Relaxed structures: P-31m BaSb2O6(11-20) on Pm-3m BaSnO3(100)

2 cells of BaSb2O6(11-20) on 6 of BaSnO3(100), with [0001] along [011]; the film is strained by +1.3% and −5.0% in the plane and +2.1% along its normal. The learned potential PET-MAD placed the film on the substrate, for up to three pairs of terminations. DFT then relaxed up to 6 Å on each side of the interface, with the rest of the substrate held and the rest of the film rigid, and the same atoms of each slab alone.

The interface (44 Ba, 174 O, 28 Sb and 30 Sn atoms), relaxed in r2SCAN+rVV10:
276
Lattice="4.1233 4.1233 0 -12.3698 12.3698 0 0 0 51.84" pbc="T T F"
O 2.059 2.06 6.689
O -2.065 6.183 6.689
O 2.059 6.183 6.689
O -6.188 10.307 6.689
O -2.065 10.307 6.689
O -6.188 14.43 6.689
Ba -4.122 4.122 6.813
Ba 0.001 4.122 6.813
Ba -8.245 8.245 6.813
Ba -4.122 8.245 6.813
Ba -12.368 12.369 6.813
Ba -8.245 12.369 6.813
O 0 2.06 8.749
Sn 2.061 2.059 8.728
O -2.061 4.122 8.749
O 2.062 4.122 8.749
O -4.123 6.183 8.749
Sn -2.063 6.183 8.728
O 0 6.183 8.749
Sn 2.061 6.183 8.728
O -6.184 8.245 8.749
O -2.061 8.245 8.749
O -8.246 10.306 8.749
Sn -6.186 10.306 8.728
O -4.123 10.306 8.749
Sn -2.063 10.306 8.728
O -10.308 12.368 8.749
O -6.184 12.368 8.749
O -8.246 14.43 8.749
Sn -6.186 14.429 8.728
O -2.063 2.062 10.798
O 2.061 2.062 10.798
Ba -0.003 4.12 10.827
Ba 4.121 4.12 10.827
O -6.186 6.185 10.798
O -2.063 6.185 10.798
Ba -4.126 8.244 10.827
Ba -0.002 8.244 10.827
O -10.309 10.309 10.798
O -6.186 10.309 10.798
Ba -8.249 12.367 10.827
Ba -4.126 12.367 10.827
Sn -2.062 2.062 12.862
O 0 2.062 12.862
Sn 2.062 2.062 12.862
O -2.062 4.123 12.862
O 2.062 4.123 12.862
Sn -6.185 6.185 12.862
O -4.123 6.185 12.862
Sn -2.062 6.185 12.862
O 0 6.185 12.862
O -6.185 8.246 12.862
O -2.062 8.246 12.862
Sn -10.308 10.308 12.862
O -8.246 10.308 12.862
Sn -6.185 10.308 12.862
O -4.123 10.308 12.862
O -10.308 12.37 12.862
O -6.185 12.37 12.862
O -8.246 14.431 12.862
Ba 0 0 14.923
O -2.062 2.062 14.923
O 2.062 2.062 14.923
Ba -4.123 4.123 14.923
Ba 0 4.123 14.923
O -6.185 6.185 14.923
O -2.062 6.185 14.923
Ba -8.246 8.246 14.923
Ba -4.123 8.246 14.923
O -10.308 10.308 14.923
O -6.185 10.308 14.923
Ba -8.246 12.37 14.923
Sn -2.062 2.062 16.985
O 0 2.062 16.985
Sn 2.062 2.062 16.985
O -2.062 4.123 16.985
O 2.062 4.123 16.985
Sn -6.185 6.185 16.985
O -4.123 6.185 16.985
Sn -2.062 6.185 16.985
O 0 6.185 16.985
O -6.185 8.246 16.985
O -2.062 8.246 16.985
Sn -10.308 10.308 16.985
O -8.246 10.308 16.985
Sn -6.185 10.308 16.985
O -4.123 10.308 16.985
O -10.308 12.37 16.985
O -6.185 12.37 16.985
O -8.246 14.431 16.985
Ba 0 0 19.047
O -2.062 2.062 19.047
O 2.062 2.062 19.047
Ba -4.123 4.123 19.047
Ba 0 4.123 19.047
O -6.185 6.185 19.047
O -2.062 6.185 19.047
Ba -8.246 8.246 19.047
Ba -4.123 8.246 19.047
O -10.308 10.308 19.047
O -6.185 10.308 19.047
Ba -8.246 12.37 19.047
Sn -2.054 2.069 21.112
O -0.001 2.09 21.092
Sn 2.071 2.076 21.098
O -2.033 4.122 21.092
O 2.09 4.142 21.065
Sn -2.048 6.194 21.098
O 0.019 6.214 21.065
O -6.21 8.249 21.104
O -2.07 8.252 21.101
O -8.244 10.283 21.104
Sn -6.194 10.299 21.121
O -4.145 10.293 21.102
Sn -2.077 10.305 21.099
O -6.201 12.348 21.102
O -8.241 14.424 21.101
Sn -6.189 14.416 21.099
O -4.125 6.185 21.154
O -10.308 12.368 21.154
O 1.986 2.186 23.124
Ba 0.036 4.159 23.139
O -1.938 6.109 23.124
O -2.174 10.402 23.135
O -6.092 14.32 23.135
Ba -0.016 0.083 23.153
Ba -4.041 4.108 23.153
O 1.986 6.11 23.249
Ba -4.177 8.236 23.167
Ba -8.257 12.316 23.167
Ba -4.16 12.334 23.238
O -6.15 10.343 23.276
O -2.042 8.207 24.719
O -8.287 14.452 24.719
O 0.117 2.219 25.032
O -1.905 4.24 25.032
Sn -1.991 10.18 25.132
Sn -6.313 14.503 25.132
O -4.109 6.188 25.213
Sn -2.088 6.247 25.162
O -6.239 8.125 25.224
O -8.369 10.255 25.223
O -10.306 12.385 25.213
Sn -10.246 14.406 25.162
Sn -1.847 2.277 25.339
Sn -6.361 10.133 25.352
O 2.34 4.308 25.645
O 0.184 6.464 25.644
O -4.198 10.213 25.56
O -6.282 12.296 25.559
O -2.221 9.64 27.065
O -6.854 14.273 27.066
O -1.923 6.359 27.164
O -10.136 14.572 27.164
O -5.986 10.508 27.408
O 0.139 4.264 27.491
O 1.989 6.114 27.591
O -8.247 8.247 27.578
Sb -3.883 10.447 27.593
Sb -6.047 12.611 27.593
Sb 2.09 4.049 27.651
Sb -0.076 6.215 27.65
Ba -4.183 6.476 28.264
Ba -10.018 12.312 28.264
O 3.812 4.334 28.664
O 0.21 7.937 28.663
O -6.704 6.906 29.115
O -9.59 9.789 29.115
O -4.467 9.36 29.161
O -7.136 12.028 29.16
O 1.598 3.519 29.543
O -0.606 5.723 29.542
O -2.525 7.774 29.801
O -8.722 13.97 29.802
Ba -0.942 3.183 30.028
Ba -7.071 9.425 30.21
Sb 3.328 3.426 30.433
Sb -0.7 7.453 30.433
Sb -2.884 9.612 30.44
Sb -6.884 13.611 30.439
O -5.046 5.292 30.851
O -11.203 11.45 30.851
O -0.873 0.918 31.544
O -3.208 3.254 31.544
O -2.966 11.199 31.623
O -5.298 13.531 31.623
O -3.8 8.833 32.028
O -7.662 12.689 32.026
O 2.533 2.646 32.112
O -1.48 6.653 32.11
O 0.41 4.534 32.529
O -5.775 10.719 32.529
Sb 2.263 4.279 33.173
Ba -3.945 6.362 33.171
Sb 0.153 6.389 33.173
Sb -3.922 10.464 33.173
Ba -10.13 12.547 33.171
Sb -6.032 12.574 33.173
O 2.005 6.136 33.815
O -4.18 12.321 33.815
O 3.929 4.21 34.24
O 0.067 8.061 34.235
O -2.256 10.395 34.24
O -6.118 14.246 34.235
O 1.578 3.37 34.821
O -0.744 5.699 34.825
O -4.607 9.555 34.821
O -6.929 11.884 34.825
O -2.682 7.626 35.242
O -8.867 13.811 35.242
Ba -0.853 3.27 35.884
Sb 3.245 3.297 35.886
Sb -0.829 7.371 35.887
Ba -7.037 9.454 35.884
Sb -2.94 9.482 35.886
Sb -7.014 13.556 35.887
O -1.088 9.228 36.529
O -7.273 15.413 36.529
O 3.16 4.968 36.948
O -3.025 11.153 36.948
O 0.837 7.303 36.953
O -5.348 13.488 36.953
O 2.348 2.607 37.538
O -1.514 6.462 37.535
O -3.837 8.791 37.538
O -7.699 12.647 37.535
O 0.41 4.534 37.956
O -5.775 10.719 37.956
Sb 2.263 4.279 38.6
Ba -3.945 6.362 38.598
Sb 0.153 6.389 38.6
Sb -3.922 10.464 38.6
Ba -10.13 12.547 38.598
Sb -6.032 12.574 38.6
O 2.005 6.136 39.242
O -4.18 12.321 39.242
O 3.929 4.21 39.666
O 0.067 8.061 39.661
O -2.256 10.395 39.666
O -6.118 14.246 39.661
O 1.561 3.357 40.24
O -0.773 5.689 40.239
O -4.624 9.542 40.24
O -6.958 11.874 40.239
O -2.733 7.585 40.757
O -8.918 13.77 40.757
Sb 3.217 3.29 41.311
Sb -0.843 7.347 41.31
Sb -2.968 9.475 41.311
Sb -7.028 13.532 41.31
Ba -0.708 3.423 41.623
Ba -6.892 9.607 41.623
O -1.124 9.192 41.995
O -7.309 15.377 41.995
O -0.898 0.905 42.259
O -3.227 3.233 42.257
O -7.083 7.09 42.259
O -9.412 9.418 42.257
O 2.213 2.784 42.988
O -1.349 6.344 42.987
O -3.972 8.968 42.988
O -7.534 12.529 42.987
Sb 2.511 4.515 44.027
Ba -4.037 6.28 44.03
Sb 0.384 6.643 44.024
Sb -3.674 10.7 44.027
Ba -10.221 12.465 44.03
Sb -5.801 12.828 44.024
O 0.525 4.656 44.056
O -5.66 10.841 44.056
O -1.802 2.33 44.404
O -7.987 8.514 44.404
O 3.908 4.035 45.123
O -0.095 8.039 45.121
O -2.276 10.22 45.123
O -6.28 14.224 45.121

The strained slab of P-31m BaSb2O6(11-20) alone (14 Ba, 84 O and 28 Sb atoms), relaxed in r2SCAN+rVV10:
126
Lattice="4.1233 4.1233 0 -12.3698 12.3698 0 0 0 32" pbc="T T F"
O 2.543 2.674 6.792
O -1.452 6.67 6.787
O -3.642 8.858 6.792
O -7.636 12.855 6.787
O 0.123 4.25 7.537
O -6.062 10.435 7.537
O 1.923 6.05 7.806
O -4.261 12.235 7.806
Sb 2.064 4.069 7.878
Sb -0.058 6.191 7.876
Ba -3.822 6.487 7.875
Sb -4.12 10.254 7.878
Sb -6.242 12.376 7.876
Ba -10.007 12.672 7.876
O 3.794 4.407 8.899
O 0.279 7.92 8.899
O -2.391 10.592 8.899
O -5.905 14.105 8.899
O -0.765 5.7 9.65
O 1.572 3.37 9.654
O -4.613 9.555 9.654
O -6.949 11.885 9.65
O -2.567 7.748 9.859
O -8.752 13.933 9.86
Ba -0.98 3.149 10.225
Ba -7.165 9.334 10.225
Sb 3.323 3.389 10.575
Sb -0.742 7.45 10.572
Sb -2.862 9.573 10.575
Sb -6.926 13.634 10.573
O -5.077 5.235 11.065
O -11.262 11.419 11.065
O 3.201 5.025 11.654
O 0.893 7.329 11.652
O -2.984 11.209 11.654
O -5.291 13.513 11.652
O 2.493 2.634 12.227
O -1.496 6.617 12.225
O -3.692 8.819 12.227
O -7.681 12.802 12.225
O 0.409 4.537 12.64
O -5.775 10.722 12.64
Sb 2.262 4.283 13.285
Ba -3.946 6.366 13.282
Sb 0.152 6.393 13.284
Sb -3.922 10.468 13.285
Ba -10.131 12.551 13.282
Sb -6.033 12.578 13.284
O 2.004 6.14 13.927
O -4.181 12.325 13.927
O 0.066 8.065 14.346
O -6.119 14.249 14.346
O 3.929 4.214 14.351
O -2.256 10.399 14.351
O 1.577 3.374 14.933
O -0.745 5.703 14.937
O -4.607 9.559 14.933
O -6.93 11.888 14.937
O -2.683 7.63 15.354
O -8.868 13.815 15.354
Ba -0.853 3.273 15.996
Sb 3.244 3.301 15.998
Sb -0.83 7.375 15.998
Ba -7.038 9.458 15.996
Sb -2.941 9.486 15.998
Sb -7.015 13.56 15.998
O -1.088 9.232 16.64
O -7.273 15.417 16.64
O 3.159 4.972 17.059
O 0.836 7.307 17.064
O -3.026 11.157 17.059
O -5.349 13.492 17.064
O 2.347 2.611 17.65
O -1.515 6.466 17.646
O -3.838 8.795 17.65
O -7.7 12.651 17.646
O 0.409 4.537 18.067
O -5.775 10.722 18.067
Sb 2.262 4.283 18.712
Ba -3.946 6.366 18.709
Sb 0.152 6.393 18.711
Sb -3.922 10.468 18.712
Ba -10.131 12.551 18.709
Sb -6.033 12.578 18.711
O 2.004 6.14 19.353
O -4.181 12.325 19.353
O 3.929 4.214 19.778
O 0.066 8.065 19.773
O -2.256 10.399 19.778
O -6.119 14.249 19.773
O 1.56 3.361 20.352
O -0.774 5.693 20.351
O -4.625 9.546 20.352
O -6.959 11.878 20.351
O -2.734 7.589 20.868
O -8.919 13.774 20.868
Sb 3.216 3.294 21.422
Sb -0.844 7.351 21.421
Sb -2.969 9.479 21.422
Sb -7.029 13.536 21.421
Ba -0.708 3.426 21.735
Ba -6.893 9.611 21.735
O -1.124 9.196 22.107
O -7.309 15.38 22.107
O -0.899 0.909 22.371
O -3.228 3.237 22.369
O -7.084 7.094 22.371
O -9.413 9.422 22.369
O 2.212 2.787 23.099
O -1.35 6.348 23.098
O -3.973 8.972 23.099
O -7.535 12.533 23.098
Sb 2.51 4.519 24.138
Ba -4.037 6.284 24.142
Sb 0.383 6.647 24.136
Sb -3.674 10.704 24.138
Ba -10.222 12.469 24.142
Sb -5.802 12.832 24.136
O 0.524 4.66 24.167
O -5.661 10.844 24.167
O -1.803 2.333 24.515
O -7.988 8.518 24.515
O 3.908 4.039 25.234
O -0.096 8.043 25.233
O -2.277 10.224 25.234
O -6.281 14.228 25.233

The interface (44 Ba, 174 O, 28 Sb and 30 Sn atoms), relaxed in r2SCAN+rVV10:
276
Lattice="4.1233 4.1233 0 -12.3698 12.3698 0 0 0 53.76" pbc="T T F"
O -0.001 2.059 7.324
Sn 2.06 2.06 7.342
O -2.059 4.122 7.324
O 2.064 4.122 7.324
O -4.124 6.182 7.324
Sn -2.063 6.184 7.342
O -0.001 6.182 7.324
Sn 2.06 6.184 7.342
O -6.182 8.245 7.324
O -2.059 8.245 7.324
O -8.248 10.306 7.324
Sn -6.187 10.307 7.342
O -4.124 10.306 7.324
Sn -2.063 10.307 7.342
O -10.306 12.368 7.324
O -6.182 12.368 7.324
O -8.248 14.429 7.324
Sn -6.187 14.43 7.342
Ba -0.002 4.12 9.315
Ba 4.122 4.12 9.315
Ba -4.125 8.243 9.315
Ba -0.002 8.243 9.315
Ba -8.248 12.366 9.315
Ba -4.125 12.366 9.315
O 2.062 2.061 9.368
O -2.062 6.184 9.368
O 2.062 6.184 9.368
O -6.185 10.307 9.368
O -2.062 10.307 9.368
O -6.185 14.43 9.368
O 0.001 2.061 11.424
Sn 2.062 2.06 11.43
O -2.059 4.122 11.425
O 2.064 4.122 11.425
O -4.122 6.184 11.424
Sn -2.061 6.183 11.43
O 0.001 6.184 11.424
Sn 2.062 6.183 11.43
O -6.183 8.245 11.425
O -2.059 8.245 11.425
O -8.246 10.308 11.424
Sn -6.184 10.306 11.43
O -4.123 10.308 11.424
Sn -2.061 10.306 11.43
O -10.306 12.368 11.425
O -6.183 12.368 11.425
O -8.246 14.431 11.424
Sn -6.184 14.43 11.43
Ba 0 0 13.485
O -2.062 2.062 13.485
O 2.062 2.062 13.485
Ba -4.123 4.123 13.485
Ba 0 4.123 13.485
O -6.185 6.185 13.485
O -2.062 6.185 13.485
Ba -8.246 8.246 13.485
Ba -4.123 8.246 13.485
O -10.308 10.308 13.485
O -6.185 10.308 13.485
Ba -8.246 12.37 13.485
Sn -2.062 2.062 15.546
O 0 2.062 15.546
Sn 2.062 2.062 15.546
O -2.062 4.123 15.546
O 2.062 4.123 15.546
Sn -6.185 6.185 15.546
O -4.123 6.185 15.546
Sn -2.062 6.185 15.546
O 0 6.185 15.546
O -6.185 8.246 15.546
O -2.062 8.246 15.546
Sn -10.308 10.308 15.546
O -8.246 10.308 15.546
Sn -6.185 10.308 15.546
O -4.123 10.308 15.546
O -10.308 12.37 15.546
O -6.185 12.37 15.546
O -8.246 14.431 15.546
Ba 0 0 17.608
O -2.062 2.062 17.608
O 2.062 2.062 17.608
Ba -4.123 4.123 17.608
Ba 0 4.123 17.608
O -6.185 6.185 17.608
O -2.062 6.185 17.608
Ba -8.246 8.246 17.608
Ba -4.123 8.246 17.608
O -10.308 10.308 17.608
O -6.185 10.308 17.608
Ba -8.246 12.37 17.608
Sn -2.062 2.062 19.67
O 0 2.062 19.67
Sn 2.062 2.062 19.67
O -2.062 4.123 19.67
O 2.062 4.123 19.67
Sn -6.185 6.185 19.67
O -4.123 6.185 19.67
Sn -2.062 6.185 19.67
O 0 6.185 19.67
O -6.185 8.246 19.67
O -2.062 8.246 19.67
Sn -10.308 10.308 19.67
O -8.246 10.308 19.67
Sn -6.185 10.308 19.67
O -4.123 10.308 19.67
O -10.308 12.37 19.67
O -6.185 12.37 19.67
O -8.246 14.431 19.67
Ba 0.025 4.147 21.727
Ba 4.107 4.137 21.715
O 2.02 6.144 21.681
O -2.107 6.324 21.749
Ba 0.013 8.232 21.714
O -2.118 10.277 21.7
O -6.214 14.373 21.7
Ba -4.142 8.255 21.756
O -6.15 10.345 21.83
Ba -8.239 12.351 21.757
Ba -4.132 12.359 21.783
O -10.17 14.385 21.751
O 0.032 2.051 23.538
O -2.069 4.157 23.537
Sn -2.003 2.124 23.721
Sn -2.074 10.316 23.698
Sn -6.175 14.418 23.697
O 2.087 4.148 23.76
O -4.191 6.202 23.847
Sn -2.065 6.188 23.817
O 0.023 6.216 23.76
O -6.19 8.195 23.783
O -8.296 10.302 23.788
Sn -10.307 14.428 23.82
O -10.288 12.301 23.853
O -2.034 8.313 23.98
Sn -6.222 10.268 23.966
O -4.078 10.303 24
O -6.19 12.415 24.011
O -8.18 14.461 23.978
O -1.905 2.225 25.71
Ba -0.124 0.172 25.775
O 1.859 2.045 25.783
Ba -3.958 4.013 25.78
Ba 0.193 4.328 25.825
O -2.08 5.985 25.779
O -6.298 10.176 25.931
Ba -4.016 8.187 26.124
Ba -8.295 12.472 26.122
Ba -4.265 12.212 26.216
O -5.859 6.865 27.172
O -9.514 10.605 27.226
O 2.299 4.202 27.999
O 0.075 6.374 27.995
O -4.123 10.14 28.003
O -6.335 12.359 27.99
O -2.135 8.173 28.185
O -8.263 14.366 28.16
Sb -2.388 10.121 28.775
Sb -6.329 14.085 28.786
Ba -6.454 10.04 28.943
Sb -0.485 7.736 29.143
Sb -8.712 15.998 29.143
Ba -0.283 3.815 29.416
O -4.601 5.543 29.415
O -10.907 11.867 29.433
O -2.84 3.698 30.143
O -6.459 7.546 30.07
O -8.915 10.007 30.091
O -0.382 1.266 30.152
O -3.139 9.315 30.572
O -7.148 13.319 30.568
O 2.774 3.037 30.773
O -1.062 6.853 30.78
O -5.217 11.247 30.976
O 0.965 5.056 31.15
Ba -3.621 6.954 31.633
Sb -3.369 10.942 31.648
Ba -9.51 12.849 31.644
Sb -5.522 13.091 31.653
Sb 2.815 4.782 31.783
Sb 0.686 6.906 31.783
O -1.547 2.548 32.328
O -7.802 8.659 32.333
O 0.334 0.516 32.824
O -3.583 4.428 32.819
O -5.895 6.744 32.836
O -9.722 10.567 32.839
O -4.112 9.984 33.291
O -6.479 12.35 33.294
O 2.049 3.902 33.389
O -0.184 6.141 33.394
O -2.231 8.046 33.797
O -8.416 14.231 33.797
Ba -0.401 3.69 34.439
Sb 3.696 3.717 34.441
Sb -0.378 7.791 34.441
Ba -6.586 9.874 34.439
Sb -2.489 9.902 34.441
Sb -6.563 13.976 34.441
O -4.76 5.525 35.083
O -10.944 11.71 35.083
O -0.512 1.265 35.503
O -2.835 3.6 35.508
O -6.697 7.45 35.503
O -9.02 9.784 35.508
O 2.8 3.027 36.093
O -1.063 6.883 36.089
O -3.385 9.211 36.093
O -7.248 13.067 36.089
O 0.862 4.954 36.51
O -5.323 11.139 36.51
Sb 2.715 4.699 37.154
Ba -3.494 6.782 37.152
Sb 0.604 6.809 37.154
Sb -3.47 10.884 37.154
Ba -9.678 12.967 37.152
Sb -5.581 12.994 37.154
O -1.667 2.432 37.797
O -7.852 8.617 37.797
O 0.257 0.507 38.221
O -3.605 4.357 38.216
O -5.927 6.692 38.221
O -9.79 10.542 38.216
O 2.03 3.79 38.802
O -0.293 6.119 38.806
O -4.155 9.975 38.802
O -6.478 12.304 38.806
O -2.231 8.046 39.224
O -8.416 14.231 39.224
Ba -0.401 3.69 39.866
Sb 3.696 3.717 39.868
Sb -0.378 7.791 39.868
Ba -6.586 9.874 39.866
Sb -2.489 9.902 39.868
Sb -6.563 13.976 39.868
O -4.76 5.525 40.51
O -10.944 11.71 40.51
O -0.512 1.265 40.929
O -2.835 3.6 40.934
O -6.697 7.45 40.929
O -9.02 9.784 40.934
O 2.771 3.016 41.507
O -1.08 6.87 41.508
O -3.414 9.201 41.507
O -7.265 13.055 41.508
O 0.811 4.913 42.025
O -5.374 11.098 42.025
Sb 2.701 4.674 42.578
Sb 0.576 6.802 42.579
Sb -3.484 10.859 42.578
Sb -5.609 12.987 42.579
Ba -3.348 6.935 42.891
Ba -9.533 13.12 42.891
O -1.703 2.396 43.263
O -7.888 8.581 43.263
O 0.316 0.561 43.525
O -3.539 4.417 43.527
O -5.869 6.746 43.525
O -9.724 10.602 43.527
O 2.194 3.671 44.255
O -0.428 6.296 44.255
O -3.99 9.856 44.255
O -6.613 12.481 44.255
Ba -0.493 3.608 45.298
Sb 3.928 3.971 45.292
Sb -0.13 8.027 45.295
O -2.116 8.168 45.323
Ba -6.678 9.793 45.298
Sb -2.257 10.156 45.292
Sb -6.315 14.212 45.295
O -8.301 14.353 45.323
O -4.444 5.842 45.672
O -10.628 12.027 45.672
O -0.675 1.244 46.389
O -2.856 3.425 46.391
O -6.86 7.428 46.389
O -9.041 9.61 46.391
